Relaxed structures: Os on InAs(001)

The contact is strained to fit the semiconductor's face, in one or more orientations, and the learned potential PET-MAD chose the terminations. DFT then relaxed each cell, with the semiconductor's middle held.

A periodic cell with two interfaces (As33In28Os72), relaxed in r2SCAN:
133
Lattice="8.6379 0 0 0 8.6379 0 -1.396 -1.9891 36.2435" pbc="T T T"
In 2.159 2.16 0.763
In 6.478 2.16 0.763
In 2.159 6.478 0.763
In 6.478 6.478 0.763
As 2.159 0 2.291
As 6.478 0 2.291
As 2.159 4.319 2.291
As 6.478 4.319 2.291
In 0 0 3.817
In 4.319 0 3.817
In 0 4.319 3.817
In 4.319 4.319 3.817
As 0 2.159 5.344
As 4.319 2.159 5.344
As 0 6.478 5.344
As 4.319 6.478 5.344
In 6.479 2.191 6.844
In 2.16 2.073 6.879
In 2.16 6.514 6.912
In 6.479 6.53 6.868
As 6.467 4.348 8.345
As 6.486 0.058 8.37
As 2.164 4.263 8.408
As 2.17 -0.007 8.545
In -0.002 4.076 9.961
In 4.313 4.071 9.994
In -0.086 0.264 10.101
In 4.428 0.273 10.111
As 6.497 2.546 11.263
As 2.202 6.337 11.432
As 5.167 6.377 11.397
As 7.886 6.373 11.405
As 2.196 2.015 11.456
Os 5.098 4.134 12.729
Os 7.944 4.131 12.728
Os 2.205 -0.144 12.821
Os 5.057 -0.146 12.776
Os 7.988 -0.149 12.778
Os 2.206 4.157 12.796
Os 0.753 2 13.544
Os 3.657 2.001 13.544
Os 0.765 6.317 13.536
Os 3.647 6.319 13.533
Os 6.521 1.977 13.589
Os 6.519 6.317 13.553
Os 0.768 -0.167 15.066
Os 3.641 -0.165 15.066
Os 6.528 -0.173 15.081
Os 0.754 4.155 15.053
Os 3.655 4.156 15.056
Os 6.527 4.156 15.08
Os 2.206 2.005 15.817
Os 2.204 6.312 15.841
Os 5.091 1.999 15.86
Os 7.96 1.998 15.861
Os 5.082 6.316 15.853
Os 7.971 6.316 15.85
Os 2.207 -0.157 17.416
Os 5.077 -0.162 17.424
Os 7.962 -0.16 17.425
Os 2.206 4.153 17.413
Os 5.084 4.156 17.421
Os 7.958 4.156 17.423
Os 0.765 1.994 18.192
Os 3.647 1.998 18.19
Os 6.516 1.995 18.188
Os 0.764 6.313 18.187
Os 3.648 6.316 18.184
Os 6.516 6.317 18.186
Os 0.77 -0.165 19.749
Os 3.648 -0.165 19.745
Os 6.517 -0.165 19.745
Os 0.769 4.156 19.747
Os 3.648 4.158 19.744
Os 6.518 4.156 19.744
Os -0.679 1.998 20.512
Os 2.213 1.996 20.514
Os 5.081 2 20.527
Os -0.679 6.316 20.512
Os 2.213 6.318 20.514
Os 5.082 6.316 20.528
Os -0.685 -0.159 22.088
Os 2.209 -0.158 22.089
Os 5.083 -0.159 22.126
Os -0.683 4.161 22.087
Os 2.209 4.16 22.086
Os 5.082 4.159 22.126
Os 0.761 1.983 22.834
Os 0.763 6.303 22.83
Os 3.641 2.002 22.885
Os 6.523 2.001 22.885
Os 3.642 6.32 22.881
Os 6.521 6.321 22.881
Os 0.765 -0.185 24.343
Os 0.767 4.136 24.342
Os 3.637 -0.155 24.407
Os 6.526 -0.156 24.407
Os 3.636 4.165 24.407
Os 6.528 4.166 24.407
Os -0.656 2.01 25.142
Os 2.185 2.012 25.144
Os -0.656 6.327 25.143
Os 2.186 6.332 25.145
Os 5.082 2.008 25.156
Os 5.086 6.327 25.16
As 5.08 -0.126 26.499
As 5.08 4.189 26.5
As 0.764 0.608 26.646
As 0.767 4.928 26.646
In 2.907 2.441 27.721
In 7.26 2.444 27.717
In 2.911 6.759 27.72
In 7.256 6.761 27.717
As 2.944 0.253 29.363
As 7.221 0.254 29.362
As 2.944 4.572 29.364
As 7.221 4.574 29.363
In 0.764 0.17 30.899
In 5.082 0.17 30.899
In 0.764 4.489 30.899
In 5.082 4.489 30.899
As 0.764 2.33 32.426
As 5.082 2.33 32.426
As 0.764 6.649 32.426
As 5.082 6.649 32.426
In 2.923 2.33 33.953
In 7.242 2.33 33.953
In 2.923 6.649 33.953
In 7.242 6.649 33.953
As 2.923 0.17 35.48
As 7.242 0.17 35.48
As 2.923 4.489 35.48
As 7.242 4.489 35.48

A periodic cell with two interfaces (As54In49Os136), relaxed in r2SCAN:
239
Lattice="4.319 8.6379 0 -8.6379 8.6379 0 2.0554 -8.2033 42.758" pbc="T T T"
In -2.16 2.159 0.763
In -6.478 6.478 0.763
In -2.16 6.478 0.763
In 2.159 6.478 0.763
In -6.478 10.797 0.763
In -2.16 10.797 0.763
As -2.159 4.319 2.291
As 2.16 4.319 2.291
As -6.478 8.638 2.291
As -2.16 8.638 2.291
As 2.159 8.638 2.291
As -2.16 12.957 2.291
In 0 0 3.817
In -4.319 4.319 3.817
In 0 4.319 3.817
In -4.319 8.638 3.817
In 0 8.638 3.817
In -4.319 12.957 3.817
As 0 2.16 5.344
As -4.319 6.478 5.344
As 0 6.478 5.344
As -4.319 10.797 5.344
As 0 10.797 5.344
As -4.319 15.116 5.344
In -6.503 6.538 6.795
In -2.168 10.666 6.835
In -2.153 2.175 6.927
In -2.139 6.433 6.867
In -6.478 10.835 6.899
In 2.155 6.577 6.996
As -2.285 12.955 8.174
As -1.831 4.334 8.438
As -6.603 8.627 8.402
As -1.828 8.586 8.422
As 2.499 4.315 8.481
As 2.356 8.722 8.609
In -4.259 4.323 9.244
In -4.214 8.357 9.415
In -3.921 13.115 10.284
In 0.301 0.024 10.542
In 0.369 8.668 10.479
In 1.077 4.073 10.635
As -0.95 11.106 11.035
As -1.264 2.532 11.069
As -4.858 6.246 11.1
As -1.62 6.452 11.057
As 2.507 6.606 11.1
As -4.263 10.346 11.136
Os -2.521 10.691 12.914
Os -0.271 -1.524 13.027
Os 1.47 0.496 13.045
Os -5.07 4.057 12.991
Os -3.223 6.105 12.964
Os 1.246 7.629 13.026
Os -1.48 8.074 13.027
Os -4.411 8.612 12.987
Os 0.194 10.168 13.042
Os -3.626 13.217 13.021
Os -1.302 1.017 13.061
Os 0.462 3.033 13.05
Os -2.298 3.532 13.062
Os 2.258 5.061 13.052
Os -0.566 5.591 13.082
Os -6.216 6.641 13.051
Os -5.441 11.19 13.059
Os -0.029 0.02 15.149
Os -3.863 3.09 15.119
Os 3.523 4.088 15.143
Os -4.881 5.631 15.135
Os 2.5 6.627 15.143
Os -3.076 7.655 15.072
Os -5.893 8.16 15.122
Os -1.325 9.681 15.131
Os -4.107 10.175 15.11
Os -2.321 12.223 15.072
Os 1.725 2.048 15.159
Os -1.058 2.556 15.156
Os 0.733 4.589 15.164
Os -2.066 5.096 15.163
Os -7.677 6.108 15.159
Os -0.283 7.136 15.152
Os 1.491 9.166 15.154
Os -2.585 10.688 17.25
Os -0.296 -1.516 17.282
Os 1.49 0.512 17.289
Os -1.307 1.026 17.289
Os 3.278 2.543 17.271
Os 0.466 3.055 17.285
Os -2.332 3.563 17.28
Os -5.124 4.081 17.262
Os 2.252 5.089 17.287
Os -0.54 5.6 17.292
Os -3.35 6.119 17.252
Os -6.131 6.618 17.269
Os 1.24 7.629 17.281
Os -1.567 8.141 17.274
Os -4.349 8.65 17.277
Os 0.208 10.176 17.262
Os -3.579 13.213 17.296
Os 0.983 -2.521 19.44
Os -0.039 0.019 19.448
Os -2.839 0.53 19.441
Os 1.744 2.05 19.436
Os -1.061 2.56 19.447
Os -3.853 3.067 19.431
Os 3.518 4.084 19.433
Os 0.721 4.594 19.441
Os -2.073 5.101 19.444
Os -4.864 5.606 19.44
Os -0.296 7.135 19.438
Os -3.084 7.642 19.427
Os -5.877 8.148 19.436
Os -1.311 9.674 19.432
Os -4.095 10.182 19.444
Os -2.316 12.214 19.433
Os 2.501 6.623 19.451
Os -0.289 -1.528 21.582
Os 1.491 0.505 21.578
Os -1.311 1.012 21.585
Os -4.104 1.524 21.588
Os 3.269 2.538 21.581
Os 0.471 3.048 21.583
Os -2.325 3.557 21.582
Os -5.114 4.066 21.592
Os 5.05 4.57 21.587
Os 2.255 5.079 21.581
Os -0.549 5.59 21.586
Os -3.334 6.097 21.577
Os -6.126 6.602 21.583
Os 1.233 7.619 21.587
Os -1.558 8.132 21.584
Os -4.347 8.633 21.577
Os -2.571 10.675 21.571
Os 0.968 -2.528 23.749
Os 2.761 -0.502 23.729
Os -0.036 0.002 23.742
Os -2.845 0.516 23.743
Os 1.741 2.042 23.736
Os -1.059 2.558 23.737
Os -3.848 3.057 23.744
Os -6.635 3.576 23.749
Os 3.523 4.076 23.733
Os 0.721 4.587 23.734
Os 2.507 6.61 23.749
Os -3.071 7.623 23.739
Os -1.312 9.669 23.749
Os -4.095 10.176 23.74
Os -2.065 5.088 23.756
Os -4.856 5.596 23.754
Os -0.297 7.122 23.752
Os 1.488 0.49 25.846
Os -4.34 8.639 25.837
Os 0.721 -4.06 25.899
Os 2.513 -2.026 25.877
Os -0.307 -1.52 25.922
Os -1.303 1.016 25.854
Os -4.118 1.534 25.889
Os 3.274 2.534 25.873
Os 0.462 3.043 25.862
Os -2.323 3.547 25.883
Os -5.095 4.068 25.92
Os 2.254 5.071 25.886
Os -0.538 5.584 25.93
Os -3.329 6.092 25.899
Os 1.242 7.612 25.884
Os -1.561 8.138 25.892
Os -2.586 10.693 25.881
Os 2.752 -0.468 27.942
Os 1.733 2.063 27.912
Os 1.024 -2.472 27.974
Os -1.845 -1.998 28.026
Os -2.786 0.503 27.95
Os 4.561 1.545 27.964
Os -1.054 2.569 27.955
Os -6.66 3.615 28.026
Os 3.481 4.053 27.988
Os 0.753 4.566 27.978
Os -4.874 5.646 27.98
Os -0.342 7.158 28.009
Os -3.057 7.643 27.971
Os -1.378 9.714 27.993
Os -0.058 0.027 28.066
Os -3.807 3.047 28.054
Os -2.046 5.108 28.097
As 1.347 -0.74 29.971
As -1.666 -0.358 30.012
As 2.041 3.21 30.035
As -2.178 3.42 29.97
As -1.889 6.737 30.013
As -2.676 10.709 29.965
In -0.052 -3.236 30.328
In -4.252 0.913 30.294
In -5.073 4.406 30.354
In 0.863 5.975 30.386
In -4.562 7.468 30.351
In -0.13 2.595 31.705
In 3.944 2.259 31.808
As -0.144 0.205 32.738
As -0.038 5.005 32.783
As -0.056 -3.971 32.857
As 4.124 -0.104 32.857
As -4.383 1.305 32.915
As -4.459 3.839 32.885
In -2.282 9.082 34.249
In -2.267 4.785 34.269
In 2.111 -3.982 34.396
In 1.906 0.379 34.372
In -2.162 0.583 34.362
In 2.046 4.812 34.385
As -2.262 6.935 35.821
As 2.019 -6.122 35.913
As 2.063 -1.788 35.886
As -2.272 -1.636 35.863
As 2.073 2.594 35.859
As -2.243 2.696 35.915
In -0.104 -1.725 37.414
In 4.215 -1.725 37.414
In -4.423 2.594 37.414
In -0.104 2.594 37.414
In 4.215 2.594 37.414
In -0.104 6.913 37.414
As -0.104 -3.884 38.941
As -4.423 0.435 38.941
As -0.104 0.435 38.941
As 4.215 0.435 38.941
As -4.423 4.754 38.941
As -0.104 4.754 38.941
In 2.055 -3.884 40.468
In -2.264 0.435 40.468
In 2.055 0.435 40.468
In -2.264 4.754 40.468
In 2.055 4.754 40.468
In -2.264 9.073 40.468
As 2.055 -6.044 41.995
As -2.264 -1.725 41.995
As 2.055 -1.725 41.995
As -2.264 2.594 41.995
As 2.055 2.594 41.995
As -2.264 6.913 41.995

A periodic cell with two interfaces (As42In36Os120), relaxed in r2SCAN:
198
Lattice="4.319 8.6379 0 -8.6379 4.319 0 -1.6304 2.8893 40.5951" pbc="T T T"
In -2.16 2.159 0.763
In -6.478 6.478 0.763
In -2.16 6.478 0.763
In 2.159 6.478 0.763
In -2.16 10.797 0.763
As -6.478 4.319 2.291
As -2.159 4.319 2.291
As -6.478 8.638 2.291
As -2.16 8.638 2.291
As 2.16 8.638 2.291
In -4.319 4.319 3.817
In 0 4.319 3.817
In -4.319 8.638 3.817
In 0 8.638 3.817
In -4.319 12.957 3.817
As 0 2.159 5.344
As -4.319 6.478 5.344
As 0 6.478 5.344
As -4.319 10.797 5.344
As 0 10.797 5.344
In -2.208 10.894 6.849
In -2.137 2.08 6.857
In -6.462 6.512 6.903
In -2.17 6.554 6.867
In 2.181 6.353 6.951
As -2.195 4.312 8.333
As -6.926 4.38 8.385
As 2.498 8.588 8.397
As -2.258 8.734 8.382
As -5.998 8.552 8.534
In -4.573 4.117 9.403
In 0.134 8.661 9.375
In -3.802 8.731 10.627
In -4.53 13.338 10.683
In -7.252 7.916 10.774
In -1.448 4.175 10.854
As -4.97 6.152 11.191
As 2.277 6.42 11.213
As -0.902 6.956 11.223
As 0.709 10.648 11.194
As -2.411 11.207 11.222
Os 0.629 6.597 13.143
Os -0.833 10.899 13.135
Os -0.504 1.386 13.222
Os -2.539 3.121 13.198
Os 0.059 3.965 13.217
Os -4.533 4.85 13.249
Os -1.948 5.718 13.241
Os -6.544 6.563 13.189
Os -3.985 7.44 13.179
Os -5.985 9.176 13.191
Os 1.221 9.185 13.235
Os -3.385 10.026 13.229
Os -5.419 11.775 13.228
Os -2.838 12.607 13.246
Os -1.389 8.284 13.256
Os -1.002 2.85 15.344
Os -5.61 3.716 15.341
Os -0.419 5.437 15.334
Os -5.031 6.303 15.339
Os -2.447 7.175 15.343
Os -7.048 8.044 15.329
Os 0.155 8.041 15.329
Os 2.741 8.908 15.349
Os -3.018 4.573 15.353
Os -7.628 5.456 15.367
Os -4.47 8.891 15.363
Os -1.868 9.768 15.359
Os -6.458 10.624 15.364
Os 0.728 10.624 15.374
Os -3.883 11.489 15.359
Os -2.537 3.129 17.524
Os 0.057 3.989 17.525
Os -4.552 4.856 17.538
Os -9.155 5.718 17.525
Os -1.952 5.719 17.523
Os -6.564 6.588 17.515
Os 0.633 6.584 17.509
Os -3.976 7.445 17.512
Os -1.381 8.31 17.529
Os -5.991 9.178 17.537
Os 1.208 9.178 17.528
Os -3.396 10.032 17.52
Os -0.806 10.906 17.52
Os -5.417 11.77 17.526
Os -2.822 12.633 17.523
Os -1.004 2.857 19.729
Os -3.02 4.585 19.72
Os -7.625 5.447 19.735
Os -0.428 5.446 19.728
Os -5.038 6.31 19.733
Os -2.444 7.175 19.724
Os -7.051 8.039 19.716
Os 0.151 8.041 19.725
Os -4.458 8.901 19.734
Os 2.735 8.901 19.725
Os -1.871 9.767 19.728
Os -6.474 10.629 19.727
Os 0.723 10.628 19.744
Os -3.885 11.496 19.731
Os -1.294 12.358 19.725
Os -2.533 3.117 21.9
Os 0.061 3.981 21.902
Os -4.548 4.847 21.905
Os -9.155 5.708 21.909
Os -1.955 5.709 21.897
Os -6.564 6.573 21.903
Os 0.637 6.575 21.887
Os -3.973 7.437 21.892
Os -1.379 8.299 21.916
Os -5.989 9.164 21.901
Os 1.212 9.166 21.898
Os -3.394 10.029 21.894
Os -0.802 10.89 21.901
Os -5.411 11.754 21.917
Os -2.82 12.62 21.902
Os -0.999 2.839 24.103
Os -3.012 4.569 24.1
Os -7.629 5.438 24.118
Os -0.425 5.436 24.11
Os -5.029 6.299 24.109
Os -2.442 7.162 24.083
Os -7.042 8.03 24.098
Os 0.155 8.031 24.111
Os -4.461 8.889 24.11
Os -1.87 9.753 24.088
Os -6.472 10.617 24.092
Os 0.73 10.616 24.119
Os -3.882 11.486 24.113
Os -1.292 12.346 24.096
Os -5.897 13.209 24.103
Os -2.522 3.118 26.289
Os -4.555 4.839 26.272
Os -1.957 5.723 26.256
Os -6.561 6.579 26.282
Os 0.644 6.579 26.286
Os -3.971 7.442 26.284
Os -8.582 8.294 26.266
Os -1.38 8.303 26.281
Os -5.976 9.179 26.275
Os 1.217 9.163 26.273
Os -3.387 10.012 26.259
Os -0.819 10.892 26.272
Os -5.434 11.763 26.307
Os -2.809 12.631 26.276
Os -4.842 14.341 26.324
Os -0.984 2.887 28.401
Os -3.006 4.587 28.376
Os -0.445 5.443 28.374
Os -5.029 6.291 28.387
Os -2.441 7.161 28.385
Os -7.062 8.047 28.367
Os -1.878 9.764 28.4
Os -6.491 10.606 28.408
Os 0.696 10.665 28.429
Os -3.886 11.492 28.383
Os -1.278 12.372 28.385
Os -7.618 5.461 28.512
Os 0.125 8.03 28.498
Os -4.485 8.891 28.531
Os -5.88 13.217 28.531
As -4.055 7.218 30.445
As 1.13 9.269 30.407
As -3.302 10.084 30.41
As -3.82 3.512 30.474
As 0.41 6.424 30.47
As -7.999 7.107 30.464
As -4.182 12.744 30.496
In -1.699 7.238 32.042
In -1.635 2.908 32.129
In -6.05 11.502 32.132
In -1.669 11.637 32.089
In -6.002 7.221 32.291
As -1.641 5.085 33.68
As -5.952 9.397 33.74
As -1.609 9.409 33.655
As -5.951 13.696 33.734
As -5.955 5.052 33.755
In -3.79 5.049 35.251
In -8.109 9.368 35.251
In -3.79 9.368 35.251
In 0.529 9.368 35.251
In -3.79 13.687 35.251
As -8.109 7.208 36.778
As -3.79 7.208 36.778
As 0.529 7.208 36.778
As -3.79 11.527 36.778
As 0.529 11.527 36.778
In -1.63 2.889 38.305
In -5.949 7.208 38.305
In -1.63 7.208 38.305
In -5.949 11.527 38.305
In -1.63 11.527 38.305
As -5.949 5.049 39.832
As -1.63 5.049 39.832
As -5.949 9.368 39.832
As -1.63 9.368 39.832
As -5.949 13.687 39.832
